Relaxed structures: F-43m SiGe(110) on R-3m Ca2PI(10-11)

6 cells of SiGe(110) on 4 of Ca2PI(10-11), with [1-10] along [01-1-1]; the film is strained by +2.0% and −3.0% in the plane and +0.5% along its normal. The learned potential PET-MAD placed the film on the substrate, for up to three pairs of terminations. DFT then relaxed up to 6 Å on each side of the interface, with the rest of the substrate held and the rest of the film rigid, and the same atoms of each slab alone.

The interface (Ca40Ge72H12I20P20Si72), relaxed in r2SCAN+rVV10:
236
Lattice="-2.1445 7.4832 0 -15.0115 -7.4832 0 0 0 56" pbc="T T F"
I -12.892 -6.24 6.794
I -6.458 1.243 6.794
Ca -14.862 -3.994 7.888
Ca -10.878 -4.022 7.911
Ca -8.428 3.489 7.888
Ca -4.444 3.461 7.911
P -8.587 -2.61 8.624
P -2.153 4.873 8.624
P -12.86 -2.386 8.752
P -6.426 5.097 8.752
Ca -15.063 -0.829 9.534
Ca -6.485 -0.829 9.534
Ca -10.664 -0.936 9.687
Ca -2.085 -0.935 9.687
I -15.031 -5.921 10.493
I -12.846 1.549 10.496
I -4.268 1.549 10.496
I -8.597 1.562 10.493
Ca -8.563 -3.461 11.338
Ca -2.129 4.022 11.338
Ca -12.882 -3.417 11.386
Ca -6.449 4.066 11.386
P -10.708 -1.854 12.346
P -15.028 -1.82 12.304
P -6.45 -1.82 12.304
P -4.274 5.63 12.346
Ca -12.867 -0.251 13.308
Ca -8.578 -0.251 13.308
Ca -4.289 -0.251 13.308
Ca -2.144 7.232 13.308
I -12.867 -5.278 14.151
I -10.722 2.205 14.151
I -6.434 2.205 14.151
I -2.144 2.205 14.151
Ca -15.011 -2.822 14.995
Ca -10.723 -2.822 14.995
Ca -6.434 -2.822 14.995
Ca -4.289 4.662 14.995
P -12.867 -1.229 15.983
P -8.578 -1.229 15.983
P -4.289 -1.229 15.983
P -2.144 6.254 15.983
Ca -15.011 0.363 16.971
Ca -10.723 0.363 16.971
Ca -6.434 0.363 16.971
Ca -2.144 0.363 16.971
I -15.011 -4.663 17.814
I -10.723 -4.663 17.814
I -8.578 2.82 17.814
I -4.289 2.82 17.814
Ca -12.867 -2.207 18.658
Ca -8.578 -2.207 18.658
Ca -6.434 5.276 18.658
Ca -2.144 5.276 18.658
P -6.459 -0.646 19.584
P -10.769 -0.66 19.736
P -15.001 -0.588 19.743
P -2.086 -0.639 19.671
Ca -4.315 0.938 20.456
Ca -15.028 -6.506 20.65
Ca -8.6 0.969 20.617
Ca -12.815 0.935 20.768
I -8.654 -4.095 21.207
I -2.174 3.512 21.234
I -12.822 -4.096 21.508
I -6.416 3.423 21.473
Ca -6.415 -1.692 22.268
Ca -15.079 -1.591 22.393
Ca -10.589 -1.7 22.518
Ca -4.322 5.775 22.503
P -4.24 -0.058 22.979
P -8.473 -0.022 23.197
P -0.071 -0.005 23.599
P -12.918 -0.174 23.725
Ca -2.278 1.709 23.686
Ca -6.227 1.404 24.037
Ca -12.961 -5.867 24.257
I -7.932 -3.62 24.694
I -15.152 -3.518 24.676
Ca -10.195 0.754 25.105
Si -12.885 -0.495 26.026
Si -3.788 5.4 25.972
Ge -0.77 0.162 26.13
Ge -10.956 -1.974 26.155
Ge -5.707 -0.667 26.241
Si -12.003 -4.101 26.284
Ge -6.823 3.167 26.26
Si -2.726 1.764 26.366
Si -6.527 -2.855 26.738
Ge -1.996 3.992 26.755
Ge -12.6 1.721 26.854
Si -7.332 0.949 26.972
Si -14.235 -6.826 28.051
Ge -14.436 -0.791 28.082
Ge -13.397 -4.582 28.236
Ge -4.774 5.309 28.237
Si -15.265 -3.035 28.311
Si -9.96 -1.785 28.327
Si -4.527 -0.673 28.342
Ge -9.106 0.416 28.432
Si -5.619 3.055 28.374
Ge -8.071 -3.254 28.474
Ge -3.751 1.546 28.468
Si -10.916 1.978 28.462
Si -13.169 -0.578 30.205
Ge -0.47 0.38 30.193
Si -12.11 -4.314 30.262
Ge -11.282 -2.088 30.293
Ge -5.85 -0.865 30.312
Ge -12.383 1.647 30.348
Si -2.345 1.911 30.329
Ge -6.955 2.897 30.328
Ge -1.574 4.163 30.306
Si -3.483 5.644 30.256
Si -6.673 -3.06 30.37
Si -7.711 0.671 30.364
Si -14.193 -6.814 32.268
Ge -13.391 -4.592 32.269
Ge -8.03 -3.345 32.269
Si -15.266 -3.072 32.268
Si -9.904 -1.825 32.268
Ge -14.463 -0.851 32.269
Si -4.543 -0.578 32.268
Ge -9.102 0.396 32.269
Ge -3.741 1.644 32.269
Si -10.977 1.917 32.268
Si -5.615 3.164 32.268
Ge -4.813 5.385 32.269
Si -12.049 -4.319 34.232
Si -6.688 -3.072 34.232
Ge -11.247 -2.098 34.233
Ge -5.885 -0.851 34.233
Si -13.121 -0.578 34.232
Ge -0.524 0.396 34.233
Si -7.76 0.669 34.232
Ge -12.319 1.644 34.233
Si -2.398 1.917 34.232
Ge -6.958 2.891 34.233
Ge -1.596 4.138 34.233
Si -3.471 5.658 34.232
Si -14.193 -6.814 36.197
Ge -13.391 -4.592 36.198
Ge -8.03 -3.345 36.198
Si -15.266 -3.072 36.197
Si -9.904 -1.825 36.197
Ge -14.463 -0.851 36.198
Si -4.543 -0.578 36.197
Ge -9.102 0.396 36.198
Ge -3.741 1.644 36.198
Si -10.977 1.917 36.197
Si -5.615 3.164 36.197
Ge -4.813 5.385 36.198
Si -12.049 -4.319 38.161
Si -6.688 -3.072 38.161
Ge -11.247 -2.098 38.162
Ge -5.885 -0.851 38.162
Si -13.121 -0.578 38.161
Ge -0.524 0.396 38.162
Si -7.76 0.669 38.161
Ge -12.319 1.644 38.162
Si -2.398 1.917 38.161
Ge -6.958 2.891 38.162
Ge -1.596 4.138 38.162
Si -3.471 5.658 38.161
Si -14.193 -6.814 40.126
Ge -13.391 -4.592 40.127
Ge -8.03 -3.345 40.127
Si -15.266 -3.072 40.126
Si -9.904 -1.825 40.126
Ge -14.463 -0.851 40.127
Si -4.543 -0.578 40.126
Ge -9.102 0.396 40.127
Ge -3.741 1.644 40.127
Si -10.977 1.917 40.126
Si -5.615 3.164 40.126
Ge -4.813 5.385 40.127
Si -12.049 -4.319 42.091
Si -6.688 -3.072 42.091
Ge -11.247 -2.098 42.091
Ge -5.885 -0.851 42.091
Si -13.121 -0.578 42.091
Ge -0.524 0.396 42.091
Si -7.76 0.669 42.091
Ge -12.319 1.644 42.091
Si -2.398 1.917 42.091
Ge -6.958 2.891 42.091
Ge -1.596 4.138 42.091
Si -3.471 5.658 42.091
Si -14.192 -6.814 44.052
Ge -13.387 -4.593 44.052
Ge -8.026 -3.345 44.052
Si -15.264 -3.072 44.052
Si -9.903 -1.825 44.052
Ge -14.459 -0.851 44.052
Si -4.542 -0.578 44.052
Ge -9.098 0.396 44.052
Ge -3.737 1.643 44.052
Si -10.975 1.916 44.052
Si -5.614 3.164 44.052
Ge -4.809 5.385 44.052
Si -12.046 -4.319 46.017
Si -6.684 -3.072 46.017
Ge -11.242 -2.097 46.016
Ge -5.881 -0.85 46.016
Si -13.118 -0.578 46.017
Ge -0.52 0.397 46.016
Si -7.757 0.669 46.017
Ge -12.315 1.644 46.016
Si -2.395 1.917 46.017
Ge -6.953 2.891 46.016
Ge -1.592 4.139 46.016
Si -3.468 5.658 46.017
Ge -13.409 -4.589 47.95
Ge -8.047 -3.341 47.95
Ge -14.481 -0.847 47.95
Ge -9.12 0.4 47.95
Ge -3.759 1.647 47.95
Ge -4.831 5.389 47.95
Si -14.178 -6.817 47.962
Si -15.25 -3.076 47.962
Si -9.889 -1.829 47.962
Si -4.527 -0.581 47.962
Si -10.961 1.913 47.962
Si -5.599 3.16 47.962
H -15.028 -7.084 49.16
H -12.545 -4.311 49.192
H -16.1 -3.342 49.16
H -7.184 -3.064 49.192
H -10.739 -2.095 49.16
H -5.378 -0.848 49.16
H -13.618 -0.57 49.192
H -8.256 0.678 49.192
H -11.811 1.646 49.16
H -2.895 1.925 49.192
H -6.45 2.894 49.16
H -3.967 5.666 49.192

The strained slab of F-43m SiGe(110) alone (Ge72H12Si72), relaxed in r2SCAN+rVV10:
156
Lattice="-2.1445 7.4832 0 -15.0115 -7.4832 0 0 0 38.4" pbc="T T F"
Ge -11.076 -1.891 7.633
Ge -5.715 -0.644 7.633
Ge -0.353 0.603 7.634
Ge -12.148 1.851 7.632
Ge -6.787 3.098 7.633
Ge -1.425 4.344 7.634
Si -11.689 -4.056 8.405
Si -6.328 -2.809 8.406
Si -12.762 -0.314 8.405
Si -7.401 0.933 8.406
Si -2.039 2.179 8.406
Si -3.111 5.921 8.407
Si -14.25 -6.853 9.845
Si -15.323 -3.112 9.845
Si -9.962 -1.865 9.844
Si -4.6 -0.618 9.844
Si -11.034 1.877 9.844
Si -5.673 3.124 9.845
Ge -13.433 -4.604 9.911
Ge -8.072 -3.358 9.912
Ge -14.505 -0.863 9.911
Ge -9.145 0.384 9.912
Ge -3.783 1.631 9.912
Ge -4.855 5.373 9.912
Si -12.077 -4.328 11.895
Si -6.715 -3.08 11.895
Ge -11.262 -2.1 11.86
Ge -5.9 -0.852 11.86
Si -13.149 -0.586 11.895
Ge -0.539 0.395 11.86
Si -7.787 0.661 11.895
Ge -12.334 1.642 11.861
Si -2.426 1.908 11.896
Ge -6.973 2.889 11.861
Ge -1.611 4.136 11.861
Si -3.498 5.65 11.896
Si -14.23 -6.822 13.851
Ge -13.427 -4.601 13.852
Ge -8.066 -3.354 13.852
Si -15.302 -3.081 13.851
Si -9.941 -1.834 13.851
Ge -14.5 -0.86 13.852
Si -4.579 -0.586 13.851
Ge -9.138 0.388 13.852
Ge -3.777 1.635 13.852
Si -11.013 1.908 13.851
Si -5.652 3.155 13.851
Ge -4.849 5.376 13.852
Si -12.085 -4.328 15.816
Si -6.724 -3.081 15.816
Ge -11.283 -2.107 15.816
Ge -5.922 -0.86 15.816
Si -13.157 -0.586 15.816
Ge -0.56 0.388 15.816
Si -7.796 0.661 15.816
Ge -12.355 1.635 15.816
Si -2.435 1.908 15.816
Ge -6.994 2.882 15.816
Ge -1.633 4.129 15.816
Si -3.507 5.65 15.816
Si -14.23 -6.822 17.78
Ge -13.427 -4.601 17.781
Ge -8.066 -3.354 17.781
Si -15.302 -3.081 17.78
Si -9.941 -1.834 17.78
Ge -14.5 -0.86 17.781
Si -4.579 -0.586 17.78
Ge -9.138 0.388 17.781
Ge -3.777 1.635 17.781
Si -11.013 1.908 17.78
Si -5.652 3.155 17.78
Ge -4.849 5.376 17.781
Si -12.085 -4.328 19.745
Si -6.724 -3.081 19.745
Ge -11.283 -2.107 19.746
Ge -5.922 -0.86 19.746
Si -13.157 -0.586 19.745
Ge -0.56 0.388 19.746
Si -7.796 0.661 19.745
Ge -12.355 1.635 19.746
Si -2.435 1.908 19.745
Ge -6.994 2.882 19.746
Ge -1.633 4.129 19.746
Si -3.507 5.65 19.745
Si -14.23 -6.822 21.709
Ge -13.427 -4.601 21.71
Ge -8.066 -3.354 21.71
Si -15.302 -3.081 21.709
Si -9.941 -1.834 21.709
Ge -14.5 -0.86 21.71
Si -4.579 -0.586 21.709
Ge -9.138 0.388 21.71
Ge -3.777 1.635 21.71
Si -11.013 1.908 21.709
Si -5.652 3.155 21.709
Ge -4.849 5.376 21.71
Si -12.085 -4.328 23.674
Si -6.724 -3.081 23.674
Ge -11.283 -2.107 23.675
Ge -5.922 -0.86 23.675
Si -13.157 -0.586 23.674
Ge -0.56 0.388 23.675
Si -7.796 0.661 23.674
Ge -12.355 1.635 23.675
Si -2.435 1.908 23.674
Ge -6.994 2.882 23.675
Ge -1.633 4.129 23.675
Si -3.507 5.65 23.674
Si -14.228 -6.823 25.636
Ge -13.423 -4.601 25.636
Ge -8.062 -3.354 25.636
Si -15.301 -3.081 25.636
Si -9.939 -1.834 25.636
Ge -14.496 -0.86 25.636
Si -4.578 -0.587 25.636
Ge -9.134 0.387 25.636
Ge -3.773 1.635 25.636
Si -11.012 1.908 25.636
Si -5.65 3.155 25.636
Ge -4.845 5.376 25.636
Si -12.082 -4.328 27.6
Si -6.721 -3.081 27.6
Ge -11.278 -2.106 27.599
Ge -5.917 -0.859 27.599
Si -13.154 -0.586 27.6
Ge -0.556 0.388 27.599
Si -7.793 0.661 27.6
Ge -12.351 1.636 27.599
Si -2.432 1.908 27.6
Ge -6.989 2.883 27.599
Ge -1.628 4.13 27.599
Si -3.504 5.649 27.6
Si -14.214 -6.826 29.545
Ge -13.445 -4.597 29.533
Ge -8.084 -3.35 29.533
Si -15.286 -3.084 29.545
Si -9.925 -1.837 29.545
Ge -14.517 -0.856 29.533
Si -4.564 -0.59 29.545
Ge -9.156 0.391 29.533
Ge -3.795 1.639 29.533
Si -10.997 1.904 29.545
Si -5.636 3.152 29.545
Ge -4.867 5.38 29.533
H -15.064 -7.093 30.743
H -16.137 -3.351 30.743
H -10.775 -2.104 30.743
H -5.414 -0.857 30.743
H -11.848 1.638 30.743
H -6.486 2.885 30.743
H -12.582 -4.32 30.776
H -7.22 -3.073 30.776
H -13.654 -0.578 30.776
H -8.293 0.669 30.776
H -2.931 1.916 30.776
H -4.004 5.658 30.776
